Relaxed point defects in Zr2Cu5Ni2 (C2/m)

Each is one defect in a periodic cell, named by the atoms that it adds and removes. Nearby atoms may have rearranged, and its site needn't be the most stable one. Unless it was free, the lattice is the bulk crystal's, which may come from another functional.

One Zr vacancy (Cu40Ni16Zr15), relaxed in r2SCAN:
71
Lattice="7.9405 0 -6.2439 -1.6811 8.1723 -6.1079 1.6811 8.1723 6.1079" pbc="T T T"
Zr 4.685 8.172 -10.843
Ni 5.902 6.134 -9.273
Cu 7.101 8.172 -9.289
Ni 5.902 10.21 -9.273
Cu 2.294 8.172 -9.226
Zr 7.083 4.077 -7.733
Zr 4.715 8.172 -7.673
Zr 7.083 12.268 -7.733
Cu 7.123 6.809 -7.177
Cu 7.123 9.535 -7.177
Cu 4.707 5.44 -7.132
Cu 2.334 6.824 -7.095
Cu 2.334 9.521 -7.095
Cu 4.707 10.905 -7.132
Cu 6.371 2.734 -5.274
Cu 6.371 13.611 -5.274
Cu 1.543 5.425 -5.211
Cu 6.355 5.54 -5.234
Cu -0.856 6.827 -5.18
Cu 4.024 6.847 -5.209
Cu -0.856 9.518 -5.18
Cu 4.024 9.498 -5.209
Cu 6.355 10.804 -5.234
Cu 1.543 10.92 -5.211
Zr 3.973 4.086 -4.717
Zr 1.567 8.172 -4.669
Zr 3.973 12.259 -4.717
Cu 6.372 4.073 -3.17
Cu 8.77 8.172 -3.186
Cu 6.372 12.272 -3.17
Ni 2.777 2.04 -3.112
Ni 5.178 2.032 -3.146
Cu 1.56 4.086 -3.087
Ni 0.363 6.134 -3.08
Ni 2.762 6.133 -3.114
Ni 5.157 6.091 -3.108
Ni 7.598 6.083 -3.141
Cu 3.971 8.172 -3.128
Ni 0.363 10.21 -3.08
Ni 2.762 10.212 -3.114
Ni 5.157 10.254 -3.108
Ni 7.598 10.262 -3.141
Cu 1.56 12.259 -3.087
Ni 2.777 14.304 -3.112
Ni 5.178 14.312 -3.146
Zr 6.368 8.172 -1.76
Zr 3.97 4.107 -1.566
Zr 3.97 12.238 -1.566
Zr 1.573 8.172 -1.516
Cu 8.778 6.841 -1.071
Cu 8.778 9.503 -1.071
Cu 1.575 2.739 -0.979
Cu 1.559 5.45 -0.951
Cu 6.385 5.439 -1.033
Cu 3.988 6.84 -1.006
Cu 3.988 9.504 -1.006
Cu 1.559 10.895 -0.951
Cu 6.385 10.905 -1.033
Cu 1.575 13.605 -0.979
Cu 5.646 6.846 0.842
Cu 5.646 9.498 0.842
Cu 3.249 5.431 0.894
Cu 3.249 10.913 0.894
Cu 0.727 6.869 0.962
Cu 0.727 9.475 0.962
Zr 3.228 8.172 1.429
Zr 0.836 4.092 1.461
Zr 0.836 12.253 1.461
Ni 2.048 6.141 3.009
Ni 2.048 10.204 3.009
Zr 3.252 8.172 4.576

One Ni vacancy (Cu40Ni15Zr16), relaxed in r2SCAN:
71
Lattice="7.9405 0 -6.2439 -1.6811 8.1723 -6.1079 1.6811 8.1723 6.1079" pbc="T T T"
Zr 4.708 8.177 -10.828
Ni 5.906 6.163 -9.279
Ni 5.962 10.27 -9.287
Zr 7.101 4.097 -7.731
Zr 4.703 8.178 -7.688
Zr 7.073 12.27 -7.713
Cu 7.118 6.854 -7.191
Cu 7.119 9.541 -7.18
Cu 4.7 5.435 -7.149
Cu 2.297 6.823 -7.112
Cu 2.306 9.513 -7.116
Cu 4.702 10.914 -7.144
Cu 6.364 2.741 -5.281
Cu 6.368 5.439 -5.288
Cu 6.359 10.917 -5.27
Cu 6.368 13.608 -5.274
Cu 1.551 5.43 -5.212
Cu -0.837 6.842 -5.166
Cu 3.971 6.831 -5.245
Cu -0.831 9.515 -5.176
Cu 3.963 9.517 -5.242
Cu 1.545 10.89 -5.206
Zr 3.964 4.094 -4.7
Zr 1.592 8.161 -4.673
Zr 6.382 8.169 -4.724
Zr 3.962 12.253 -4.697
Cu 6.37 4.089 -3.161
Ni 7.574 6.131 -3.172
Ni 7.565 10.209 -3.169
Cu 6.382 12.269 -3.158
Ni 2.781 2.05 -3.109
Ni 5.2 2.024 -3.143
Cu 1.554 4.092 -3.086
Ni 2.772 6.127 -3.106
Ni 5.173 6.129 -3.139
Ni 0.371 6.166 -3.072
Cu 3.976 8.169 -3.117
Cu -0.778 8.257 -3.056
Ni 2.703 10.16 -3.099
Ni 5.146 10.235 -3.135
Cu 1.502 12.173 -3.086
Ni 2.759 14.267 -3.107
Ni 5.173 14.301 -3.139
Cu 3.964 16.334 -3.12
Zr 3.964 4.09 -1.554
Zr 6.381 8.165 -1.578
Zr 3.957 12.254 -1.558
Zr 1.581 8.183 -1.497
Cu 8.795 6.828 -1.066
Cu 8.783 9.52 -1.074
Cu 1.575 2.736 -0.968
Cu 1.575 5.439 -0.967
Cu 6.375 5.428 -1.033
Cu 3.978 6.82 -0.99
Cu 3.982 9.518 -0.997
Cu 1.556 10.916 -0.966
Cu 6.379 10.92 -1.037
Cu 1.561 13.589 -0.976
Cu 3.228 5.404 0.913
Cu 0.831 6.82 0.933
Cu 5.646 6.823 0.871
Cu 0.831 9.522 0.934
Cu 5.648 9.511 0.867
Cu 3.244 10.911 0.904
Zr 0.824 4.075 1.463
Zr 3.245 8.162 1.453
Zr 0.844 12.259 1.476
Ni 2.035 6.092 3.038
Ni 2.043 10.215 3.037
Cu 0.852 8.166 3.052
Zr 3.242 8.171 4.598

One Cu vacancy (Cu39Ni16Zr16), relaxed in r2SCAN:
71
Lattice="7.9405 0 -6.2439 -1.6811 8.1723 -6.1079 1.6811 8.1723 6.1079" pbc="T T T"
Zr 4.744 8.22 -10.849
Ni 5.899 6.142 -9.285
Ni 5.898 10.215 -9.289
Zr 7.108 4.083 -7.721
Zr 4.694 8.172 -7.702
Zr 7.096 12.266 -7.736
Cu 7.105 6.833 -7.179
Cu 7.105 9.514 -7.186
Cu 4.711 5.438 -7.136
Cu 2.294 6.833 -7.11
Cu 2.275 9.51 -7.103
Cu 4.694 10.917 -7.141
Cu 6.321 2.758 -5.281
Cu 6.38 5.425 -5.272
Cu 6.362 10.913 -5.284
Cu 6.371 13.619 -5.278
Cu 1.547 5.444 -5.208
Cu -0.853 6.778 -5.171
Cu 3.936 6.844 -5.242
Cu 3.959 9.521 -5.244
Cu 1.602 10.936 -5.211
Zr 3.951 4.105 -4.686
Zr 1.521 8.212 -4.663
Zr 6.376 8.165 -4.735
Zr 3.985 12.282 -4.689
Cu 6.37 4.083 -3.158
Ni 7.582 6.117 -3.169
Cu 8.775 8.169 -3.193
Ni 7.579 10.218 -3.179
Cu 6.383 12.266 -3.158
Cu 3.974 0.004 -3.128
Ni 2.767 2.045 -3.105
Ni 5.17 2.044 -3.138
Cu 1.557 4.086 -3.085
Ni 0.358 6.137 -3.075
Ni 2.759 6.135 -3.107
Ni 5.173 6.133 -3.146
Cu -0.836 8.187 -3.087
Cu 3.964 8.175 -3.127
Ni 0.363 10.219 -3.075
Ni 2.768 10.217 -3.107
Ni 5.175 10.217 -3.14
Cu 1.567 12.259 -3.09
Ni 2.77 14.305 -3.11
Ni 5.181 14.311 -3.139
Zr 6.391 8.177 -1.583
Zr 3.975 12.26 -1.55
Zr 3.959 4.081 -1.541
Zr 1.562 8.166 -1.519
Cu 8.801 6.85 -1.063
Cu 1.57 5.424 -0.969
Cu 6.379 5.431 -1.039
Cu 3.988 6.825 -1
Cu 3.981 9.514 -1.003
Cu 8.821 9.534 -1.044
Cu 1.577 10.913 -0.963
Cu 6.379 10.919 -1.041
Cu 1.577 13.594 -0.973
Cu 1.574 2.702 -0.941
Cu 3.221 5.425 0.903
Cu 0.826 6.779 0.942
Cu 5.668 6.848 0.863
Cu 0.831 9.503 0.93
Cu 5.641 9.523 0.866
Cu 3.24 10.908 0.904
Zr 3.241 8.162 1.444
Zr 0.837 3.968 1.467
Zr 0.84 12.23 1.482
Ni 2.042 6.124 3.037
Ni 2.048 10.207 3.05
Zr 3.239 8.157 4.58
